Relaxed surfaces of Sn2CPO6 (P21/c)

Miller indices refer to the conventional cell with roughly a = 4.8 Å, b = 6.0 Å, c = 22.7 Å, beta = 94.9°. A slab's termination, or an adsorbate's site, needn't be the most stable one. Unless it was free, the lattice is the bulk crystal's, which may come from another functional.

A (010) slab (8 C, 48 O, 8 P and 16 Sn atoms), relaxed in r2SCAN with the first 34 atoms held:
80
Lattice="4.7526 0 0 2.3837 22.0989 0 0 0 27.9325" pbc="T T F"
O 2.004 2.504 11.494
Sn 1.949 7.005 11.554
Sn 3.818 1.507 11.736
O 1.681 4.942 11.944
C 3.224 10.58 11.986
O 2.324 9.816 12.42
O 3.84 6.871 12.502
O 3.296 15.227 12.481
O 4.812 12.283 12.563
C 3.913 11.519 12.997
O 5.455 17.157 13.039
Sn 3.318 20.592 13.247
Sn 5.187 15.094 13.429
O 5.133 19.595 13.489
O 1.234 7.453 13.577
O 2.337 0.397 13.749
P 4.466 7.223 13.861
P 5.658 18.272 14.071
O 3.529 11.447 14.183
O 3.941 8.545 14.443
O 2.426 18.503 14.355
Sn 3.995 4.045 14.503
Sn 2.127 9.543 14.686
C 2.721 0.47 14.935
O 4.263 6.107 14.894
O 3.62 1.234 15.369
O 5.032 17.921 15.43
O 2.104 4.178 15.452
O 3.516 20.865 15.513
C 4.415 21.629 15.947
O 2.873 15.992 15.988
Sn 5.01 12.556 16.196
O 3.196 13.553 16.439
Sn 3.141 18.054 16.379
O 5.207 18.261 7.152
Sn 3.768 20.092 7.316
O 2.068 1.055 7.871
O 2.659 18.551 8.542
P 5.839 18.659 8.473
Sn 3.944 3.518 8.61
O 5.473 20.164 8.598
C 2.539 0.857 8.972
O 3.567 1.526 9.451
O 2.195 4.177 9.565
O 3.321 21.281 9.576
O 5.335 17.864 9.693
C 4.297 21.934 9.963
O 2.943 15.986 10.109
Sn 4.992 12.552 10.354
O 4.755 3.638 10.577
O 3.175 13.528 10.566
Sn 3.402 17.982 10.578
O 3.586 10.685 10.798
P 1.514 3.83 10.911
P 2.676 14.876 11.118
O 4.815 21.897 11.125
O 5.901 14.647 11.393
O 4.709 3.597 16.539
P 1.484 3.827 16.815
O 3.623 10.847 16.808
P 2.705 14.879 17.021
O 4.778 21.734 17.135
O 1.983 2.479 17.366
Sn 2.21 6.933 17.354
O 5.947 14.687 17.355
Sn 3.8 1.503 17.579
O 1.751 4.937 17.823
C 3.105 10.885 17.969
O 4.143 6.814 18.24
O 2.13 10.232 18.357
O 3.387 15.226 18.367
O 4.759 12.576 18.481
C 3.731 11.907 18.96
O 4.281 9.115 19.334
Sn 5.136 14.568 19.323
O 1.467 7.502 19.391
P 4.647 7.61 19.46
O 3.26 12.104 20.062
Sn 2.576 9.042 20.617
O 4.015 7.212 20.781

A (10-2) slab (12 C, 72 O, 12 P and 24 Sn atoms), relaxed in r2SCAN:
120
Lattice="5.8989 0 0 0 23.2181 0 0 0 26.9955" pbc="T T F"
Sn 0.854 0.317 7.33
Sn 2.096 11.926 7.33
O 3.213 0.269 7.425
O 5.635 11.878 7.425
O 4.704 6.591 7.836
O 4.144 18.2 7.836
Sn 0.938 6.36 7.963
Sn 2.012 17.969 7.963
O 0.671 4.346 8.29
O 2.278 15.955 8.29
O 3.09 3.489 8.476
C 5.161 11.368 8.455
O 5.758 15.099 8.476
C 3.687 22.977 8.455
O 1.051 1.909 8.6
O 1.899 13.518 8.6
O 3.95 11.329 8.803
O 4.898 22.938 8.803
P 1.648 3.305 8.876
P 1.302 14.914 8.876
O 1.46 10.634 9.037
O 1.49 22.243 9.037
P 4.363 6.98 9.281
O 3.825 8.413 9.34
P 4.485 18.589 9.281
O 5.023 20.022 9.34
C 0.259 10.676 9.415
C 2.691 22.285 9.415
O 3.352 6.046 9.956
O 5.799 6.872 9.964
O 5.497 17.655 9.956
O 3.049 18.481 9.964
O 1.669 3.468 10.447
O 1.281 15.077 10.447
O 5.751 10.188 10.491
O 3.097 21.797 10.491
Sn 3.821 4.05 10.66
Sn 5.028 15.659 10.66
Sn 3.533 9.839 10.84
Sn 5.315 21.448 10.84
Sn 0.703 1.743 11.683
Sn 2.247 13.352 11.683
O 2.981 1.546 11.948
Sn 0.808 7.55 11.895
O 5.867 13.155 11.948
Sn 2.141 19.159 11.895
O 4.631 8.162 12.216
O 4.217 19.771 12.216
O 2.862 4.805 12.627
O 0.088 16.415 12.627
O 0.439 5.634 12.671
O 2.51 17.243 12.671
C 3.443 1.083 13.023
C 5.406 12.692 13.023
O 0.894 3.218 13.166
P 1.469 4.639 13.236
O 2.056 14.827 13.166
P 1.481 16.248 13.236
O 4.633 1.136 13.393
O 4.216 12.745 13.393
O 1.266 0.322 13.602
O 1.683 11.931 13.602
P 4.418 8.427 13.759
O 3.843 9.849 13.829
P 4.43 20.036 13.759
O 5.005 21.458 13.829
C 2.456 0.375 13.972
C 0.493 11.984 13.972
O 3.389 7.432 14.325
O 5.46 19.041 14.325
O 5.811 8.261 14.369
O 3.037 19.87 14.369
O 1.682 4.905 14.78
O 1.267 16.514 14.78
O 0.032 11.521 15.047
O 2.918 23.13 15.047
Sn 3.758 5.517 15.1
Sn 5.091 17.126 15.1
Sn 3.652 11.323 15.313
Sn 5.196 22.932 15.313
Sn 0.583 3.228 16.156
Sn 2.366 14.837 16.156
Sn 0.871 9.016 16.335
Sn 2.078 20.625 16.335
O 2.802 2.879 16.504
O 4.618 9.599 16.548
O 0.148 14.488 16.504
O 4.23 21.208 16.548
O 2.85 6.195 17.032
O 0.402 7.02 17.039
O 0.1 17.804 17.032
O 2.547 18.629 17.039
C 3.208 2.391 17.58
C 5.64 14 17.58
O 0.876 4.654 17.656
P 1.414 6.087 17.714
O 2.074 16.263 17.656
P 1.535 17.696 17.714
O 4.409 2.433 17.959
O 4.439 14.042 17.959
P 4.597 9.762 18.119
P 4.251 21.371 18.119
O 1.001 1.738 18.193
O 1.948 13.347 18.193
O 4 11.158 18.395
O 4.848 22.767 18.395
C 2.211 1.698 18.541
O 0.141 9.577 18.519
C 0.738 13.307 18.541
O 2.809 21.186 18.519
O 3.621 8.72 18.706
O 5.227 20.329 18.706
Sn 3.887 6.706 19.033
Sn 4.961 18.315 19.033
O 1.755 6.476 19.159
O 1.195 18.085 19.159
O 2.686 1.189 19.571
O 0.263 12.798 19.571
Sn 5.045 1.141 19.665
Sn 3.803 12.75 19.665

A (001) slab (8 C, 48 O, 8 P and 16 Sn atoms), relaxed in r2SCAN with the first 50 atoms held:
80
Lattice="7.5752 0 0 1.6118 7.4018 0 0 0 36.3789" pbc="T T F"
O 7.557 2.993 12.243
O 4.575 6.694 12.243
P 1.789 0.298 12.473
P 6.383 3.998 12.473
Sn 4.988 0.004 12.692
Sn 2.007 3.705 12.692
O 2.454 1.638 12.825
O 7.048 5.339 12.825
O 5.451 3.509 13.589
O 2.47 7.21 13.589
O 1.534 3.669 14.754
O 6.128 7.37 14.754
O 6.644 1.139 15.518
O 3.662 4.84 15.518
Sn 0.993 0.261 15.651
Sn 5.587 3.962 15.651
P 5.193 0.774 15.869
P 2.211 4.475 15.869
O 4.46 2.136 16.1
O 1.478 5.837 16.1
O 5.069 0 17.192
O 2.088 3.7 17.192
Sn 3.037 2.136 18.189
Sn 7.63 5.836 18.189
O 0.084 0.01 18.462
O 4.677 3.711 18.462
C 7.433 0.983 19.226
C 4.451 4.684 19.226
O 0.541 2.026 19.299
O 5.134 5.727 19.299
O 2.548 3.543 20.094
O 7.142 7.244 20.094
C 6.213 0.885 20.166
C 3.231 4.586 20.166
O 5.987 1.858 20.93
O 3.005 5.558 20.93
Sn 7.627 3.433 21.203
Sn 4.645 7.134 21.203
O 1.001 1.868 22.2
O 5.595 5.569 22.2
O 6.204 3.433 23.293
O 3.222 7.134 23.293
P 0.878 1.094 23.523
P 5.471 4.795 23.523
Sn 5.077 1.606 23.741
Sn 2.095 5.307 23.741
O 7.002 0.729 23.874
O 4.02 4.43 23.874
O 1.554 1.899 24.638
O 6.148 5.6 24.638
O 2.828 1.087 7.13
Sn 4.835 2.049 7.249
O 7.639 4.648 7.672
O 5.457 0.039 7.865
C 2.017 1.329 8.071
C 6.606 5.078 8.141
O 0.886 0.852 8.235
O 5.525 4.411 8.396
C 6.457 6.572 8.544
C 2.511 2.333 9.126
O 3.725 2.67 9.078
O 5.723 6.835 9.534
O 1.697 2.778 9.964
Sn 4.222 5.218 10.089
Sn 7.327 1.695 10.173
O 5.618 4.064 11.148
O 0.983 0.344 11.161
O 5.267 2.065 25.78
O 2.315 5.764 25.772
O 3.598 0.254 26.443
Sn 1.237 1.976 26.703
O 8.337 4.008 26.747
Sn 5.655 5.616 26.686
P 4.313 1.56 26.88
P 1.415 5.389 26.959
O 7.749 6.403 27.023
O 3.165 2.578 27.095
O 5.113 1.371 28.171
O 2.114 5.664 28.27
Sn 6.853 0.244 28.725

A (104) slab (12 C, 72 O, 12 P and 24 Sn atoms), relaxed in r2SCAN with the first 44 atoms held:
120
Lattice="5.8989 0 0 0 30.7582 0 0 0 24.6378" pbc="T T F"
Sn 4.961 7.841 10.555
Sn 3.887 23.221 10.555
Sn 2.012 11.85 10.669
Sn 0.938 27.23 10.669
O 1.952 5.349 10.914
O 0.998 20.728 10.914
O 4.035 11.675 11.495
O 4.813 27.054 11.495
O 5.352 9.51 11.796
O 3.497 24.889 11.796
O 1.692 0.245 12.014
O 0.011 6.622 12.006
O 1.258 15.624 12.014
O 2.939 22.001 12.006
P 1.37 5.934 12.211
C 2.444 15.305 12.24
P 1.58 21.313 12.211
C 0.506 30.684 12.24
O 5.827 2.255 12.283
Sn 2.194 2.589 12.331
Sn 5.144 13.797 12.307
O 3.021 17.634 12.283
Sn 0.755 17.968 12.331
Sn 3.705 29.177 12.307
C 5.393 1.081 12.398
P 4.319 10.452 12.427
O 2.878 14.131 12.354
C 3.455 16.46 12.398
P 4.529 25.831 12.427
O 0.072 29.51 12.354
O 4.207 0.762 12.623
O 2.96 9.764 12.632
O 4.641 16.141 12.623
O 5.888 25.143 12.632
O 2.402 6.876 12.841
O 0.547 22.256 12.841
O 1.086 4.711 13.143
O 1.864 20.09 13.143
O 4.901 11.037 13.724
O 3.947 26.416 13.724
Sn 4.961 4.536 13.969
Sn 3.887 19.915 13.969
Sn 2.012 8.545 14.083
Sn 0.938 23.924 14.083
O 2.166 8.586 7.538
O 0.783 23.965 7.538
Sn 4.199 10.496 7.616
Sn 4.65 25.875 7.616
O 4.318 14.711 7.902
O 4.531 30.09 7.902
O 0.092 9.847 8.48
O 2.857 25.226 8.48
O 4.851 12.317 8.616
O 3.997 27.697 8.616
P 1.448 9.129 8.727
P 1.501 24.508 8.727
Sn 3.371 0.796 8.917
Sn 1.759 5.324 8.861
Sn 5.477 16.175 8.917
Sn 1.19 20.703 8.861
P 4.163 13.62 8.977
P 4.685 28.999 8.977
O 3.584 3.713 9.072
C 4.795 4.005 9.149
O 5.31 5.149 9.134
O 5.265 19.092 9.072
C 4.054 19.384 9.149
O 3.538 20.528 9.134
C 5.774 2.817 9.284
O 1.086 3.1 9.298
O 2.479 10.259 9.299
C 3.074 18.196 9.284
O 1.863 18.479 9.298
O 0.47 25.638 9.299
O 5.331 1.633 9.392
O 2.707 13.373 9.368
O 3.517 17.012 9.392
O 0.242 28.752 9.368
O 1.123 8.07 9.818
O 1.826 23.449 9.818
O 4.922 14.338 10.204
O 3.926 29.717 10.204
O 1.973 2.048 14.434
O 0.976 17.427 14.434
O 4.073 8.316 14.82
O 4.776 23.695 14.82
O 2.382 14.753 15.245
O 0.568 30.132 15.245
O 5.657 3.013 15.27
O 5.428 6.127 15.339
O 4.036 13.286 15.34
O 3.192 18.392 15.27
O 3.42 21.506 15.339
O 4.812 28.665 15.34
C 2.825 13.569 15.354
C 0.125 28.948 15.354
O 2.36 11.238 15.504
C 1.845 12.381 15.489
O 0.589 26.617 15.504
C 1.104 27.76 15.489
O 0.634 12.673 15.566
O 2.315 28.053 15.566
Sn 2.528 0.211 15.72
P 1.214 2.767 15.661
Sn 0.421 15.59 15.72
P 1.735 18.146 15.661
Sn 4.709 11.063 15.777
Sn 4.139 26.442 15.777
P 4.398 7.257 15.911
P 4.451 22.637 15.911
O 1.902 4.069 16.021
O 1.048 19.448 16.021
O 3.042 6.54 16.158
O 5.807 21.919 16.158
O 1.368 1.676 16.736
O 1.581 17.055 16.736
Sn 1.249 5.891 17.022
Sn 1.7 21.27 17.022
O 5.115 7.8 17.1
O 3.733 23.179 17.1
